Relaxed crystal structures

Cd2Nb2O7 (I-42d), relaxed in r2SCAN:
{"group": "I-42d", "cell": {"a": 7.339, "c": 10.429}, "sites": [["Cd", "8d", 0.0094, 0.25, 0.125], ["Nb", "8d", 0.5184, 0.25, 0.125], ["O", "4a", 0, 0, 0], ["O", "8c", 0, 0, 0.3078], ["O", "16e", 0.1923, 0.1955, 0.5019]]}

Cd2Nb2O7 (I-42d), relaxed in HSEsol:
{"group": "I-42d", "cell": {"a": 7.27, "c": 10.322}, "sites": [["Cd", "8d", 0.0095, 0.25, 0.125], ["Nb", "8d", 0.517, 0.25, 0.125], ["O", "4a", 0, 0, 0], ["O", "8c", 0, 0, 0.3076], ["O", "16e", 0.1922, 0.195, 0.502]]}

Y2Nb2O7 (I41md), relaxed in r2SCAN:
{"group": "I4_1md", "cell": {"a": 7.216, "c": 10.376}, "sites": [["Y", "8b", 0, 0.2449, 0.125], ["Nb", "8b", 0, 0.216, 0.5981], ["O", "4a", 0, 0, -0.0048], ["O", "4a", 0, 0, 0.7177], ["O", "4a", 0, 0, 0.2741], ["O", "16c", 0.2204, 0.2122, 0.4854]]}

Al2Nb6O11 (P-3m1), relaxed in r2SCAN:
{"group": "P-3m1", "cell": {"a": 6.021, "c": 7.081}, "sites": [["Nb", "6i", 0.1532, 0.8468, 0.1638], ["Al", "2d", "1/3", "2/3", 0.5884], ["O", "3e", 0.5, 0, 0], ["O", "6i", 0.826, 0.174, 0.3244], ["O", "2d", "1/3", "2/3", 0.3387]]}

Al2Nb6O11 (P-3m1), relaxed in HSEsol:
{"group": "P-3m1", "cell": {"a": 5.959, "c": 7.027}, "sites": [["Nb", "6i", 0.1534, 0.8466, 0.1632], ["Al", "2d", "1/3", "2/3", 0.5882], ["O", "3e", 0.5, 0, 0], ["O", "6i", 0.8266, 0.1734, 0.3237], ["O", "2d", "1/3", "2/3", 0.3374]]}

Nb6Si2O11 (C2/m), relaxed in r2SCAN:
{"group": "C2/m", "cell": {"a": 10.467, "b": 6.028, "c": 8.165, "beta": 118.11}, "sites": [["Nb", "4i", 0.9106, 0, 0.1705], ["Nb", "8j", 0.1326, 0.2251, 0.1476], ["Si", "4i", 0.6366, 0, 0.4278], ["O", "2b", 0, 0.5, 0], ["O", "4e", 0.25, 0.25, 0], ["O", "4i", 0.2852, 0, 0.348], ["O", "8j", 0.0471, 0.2705, 0.3375], ["O", "4i", 0.7521, 0, 0.3374]]}

Nb6Si2O11 (R-3m), relaxed in r2SCAN:
{"group": "R-3m", "cell": {"a": 5.982, "c": 24.401}, "sites": [["Nb", "18h", 0.8436, 0.1564, 0.0478], ["Si", "6c", 0, 0, 0.4524], ["O", "9e", 0.5, 0, 0], ["O", "18h", 0.1836, 0.8164, 0.0952], ["O", "6c", 0, 0, 0.2432]]}
